Relaxed point defects in In2SnTe (P-4m2)

Each is one defect in a periodic cell, named by the atoms that it adds and removes. Nearby atoms may have rearranged, and its site needn't be the most stable one. Unless it was free, the lattice is the bulk crystal's, which may come from another functional.

Te in place of one Sn atom (In48Sn23Te25, charge +2), relaxed in r2SCAN:
96
Lattice="9.5519 9.5519 0 -9.5519 9.5519 0 0 0 19.2393" pbc="T T T"
Sn -4.767 4.785 0.003
Sn 4.778 4.782 0.003
Sn 0.024 9.577 0.007
Sn -4.692 9.557 0.099
Sn 4.75 9.556 0.151
In 0.009 11.987 1.425
In 0.008 2.571 1.526
In -4.756 7.142 1.473
In 4.783 7.123 1.5
In 0.009 7.191 1.468
In -4.756 11.975 1.469
In 4.783 11.992 1.493
In 0.006 16.562 1.508
Te -2.36 2.375 3.225
Te -7.173 7.204 3.197
Te -2.373 7.172 3.22
Te 2.39 7.166 3.227
Te -7.164 11.919 3.205
Te -2.365 11.964 3.199
Te 2.383 11.973 3.206
Te -2.354 16.747 3.219
In -2.373 4.803 5.003
In 2.384 4.783 4.997
In -7.16 9.559 5.016
In -2.375 9.577 4.974
In 2.382 9.578 4.979
In 7.173 9.56 5.035
In -2.37 14.32 4.995
In 2.382 14.342 4.986
Sn -4.776 4.79 6.413
Sn 0.007 4.787 6.438
Sn 4.783 4.783 6.413
Sn -9.54 9.56 6.449
Sn -4.756 9.564 6.418
Sn 0.002 9.566 6.423
Sn 4.763 9.565 6.424
Sn 0.008 14.335 6.436
In 0.009 2.401 7.871
In -4.759 7.175 7.855
In 0.013 7.181 7.862
In 4.78 7.171 7.854
In 0.014 11.948 7.867
In -4.764 11.951 7.858
In 4.785 11.956 7.857
In 0.008 16.719 7.872
Te -2.382 2.406 9.622
Te 2.403 2.403 9.62
Te -7.145 7.167 9.617
Te -2.373 7.177 9.62
Te 2.398 7.174 9.621
Te 7.167 7.165 9.62
Te -2.375 11.95 9.621
Te 2.401 11.953 9.621
In -2.376 4.791 11.386
In 2.395 4.785 11.383
In -7.152 9.559 11.37
In -2.372 9.564 11.379
In 2.393 9.564 11.374
In 7.164 9.56 11.369
In -2.383 14.333 11.389
In 2.401 14.338 11.385
Sn 0.006 0.012 12.796
Sn -4.763 4.781 12.832
Sn 0.01 4.794 12.834
Sn 4.78 4.784 12.832
Sn -4.765 9.561 12.809
Sn 0.013 9.557 12.826
Sn 4.78 9.562 12.811
Sn 0.011 14.322 12.828
In 0.009 2.389 14.231
In -4.747 7.181 14.237
In 4.767 7.182 14.244
In -4.768 11.939 14.245
In 0.01 16.731 14.214
In 0.025 7.179 14.267
In 0.028 11.938 14.262
In 4.789 11.938 14.252
Te -2.356 2.377 16.041
Te 2.375 2.385 16.035
Te -7.166 7.192 16.015
Te -2.377 7.176 16.023
Te 2.413 7.183 16.041
Te 7.187 7.199 16.019
Te -2.383 11.944 16.015
Te 2.423 11.937 16.035
In -6.967 9.559 17.722
In 6.99 9.558 17.733
In -2.434 14.34 17.742
In 2.442 14.339 17.748
In -2.413 4.791 17.766
In 2.421 4.791 17.771
In -2.354 9.561 17.767
In 2.427 9.56 17.806
Sn 0.002 14.316 19.096
Te 0.016 0.021 19.212
Sn 0.003 4.847 19.15

Sn in place of one Te atom (In48Sn25Te23, charge -2), relaxed in r2SCAN:
96
Lattice="9.5519 9.5519 0 -9.5519 9.5519 0 0 0 19.2393" pbc="T T T"
Sn -0.027 0.053 0.015
Sn -0.028 4.71 0.016
Sn -4.766 4.782 0.004
Sn -0.018 9.542 0.005
Sn -4.752 9.616 0.017
Sn 4.786 9.553 0.003
Sn -4.753 14.271 0.016
Sn -0.019 14.324 0.003
In 0.003 7.127 1.417
In 4.771 7.138 1.414
In -4.781 7.197 1.415
In 0.001 16.738 1.415
In -0.018 11.933 1.451
In 4.793 11.943 1.452
In 0.101 2.381 1.563
In -4.883 11.944 1.566
Te -2.386 2.384 3.209
Sn 2.385 2.386 3.196
Te -2.39 7.16 3.208
Te 2.39 7.17 3.203
Te 7.162 7.161 3.207
Te -2.393 11.939 3.206
Te 2.388 11.937 3.202
Te 2.386 16.707 3.203
In 2.389 4.663 4.83
In -7.175 9.661 4.827
In -2.344 4.768 4.999
In 2.381 9.537 4.964
In -2.441 9.555 4.996
In 7.199 9.554 4.999
In -2.431 14.32 4.998
In 2.389 14.338 4.963
Sn -4.766 4.781 6.406
Sn 0.079 4.8 6.407
Sn 4.699 4.8 6.409
Sn -9.482 9.523 6.409
Sn -4.864 9.524 6.405
Sn -0.018 9.542 6.404
Sn 4.778 9.542 6.407
Sn -0.009 14.333 6.405
In 0.006 2.386 7.806
In -4.781 11.937 7.805
In -0.001 11.937 7.832
In 4.78 11.938 7.833
In -4.76 7.167 7.859
In -0.014 7.158 7.859
In 4.791 7.158 7.862
In -0.014 16.717 7.86
Te -2.38 2.387 9.606
Te -7.162 7.162 9.618
Te 2.389 7.161 9.62
Te -7.163 11.938 9.606
Te -2.392 11.937 9.604
Te 2.389 11.939 9.616
Te -2.385 7.162 9.655
Te -2.385 16.714 9.656
In -2.387 4.766 11.39
In 2.383 4.765 11.374
In 2.385 9.548 11.383
In -7.168 9.558 11.374
In -2.395 9.56 11.39
In 7.165 9.56 11.39
In -2.396 14.315 11.39
In 2.385 14.329 11.383
Sn 0.003 0.006 12.83
Sn 0.002 4.768 12.83
Sn 4.765 4.767 12.829
Sn -4.786 9.557 12.829
Sn -0.003 9.552 12.828
Sn 4.773 9.552 12.829
Sn -0.003 14.325 12.828
Sn 4.772 14.325 12.829
In 0.014 2.387 14.28
In -4.783 7.166 14.264
In 0.006 7.16 14.264
In 4.768 7.159 14.264
In -4.788 11.938 14.28
In -0.001 11.939 14.271
In 4.779 11.938 14.273
In 0.008 16.718 14.263
Te -2.381 2.387 16.032
Te -7.163 7.163 16.041
Te -2.388 7.165 15.998
Te 2.388 7.161 16.041
Te -2.391 11.938 16.03
Te 2.389 11.939 16.037
Te -2.387 16.713 15.997
Te -7.161 11.939 16.055
In -2.38 4.788 17.79
In 2.386 4.78 17.849
In -7.165 9.545 17.849
In -2.403 9.539 17.789
In 2.383 9.549 17.821
In 7.172 9.537 17.789
In -2.404 14.337 17.787
In 2.384 14.328 17.821
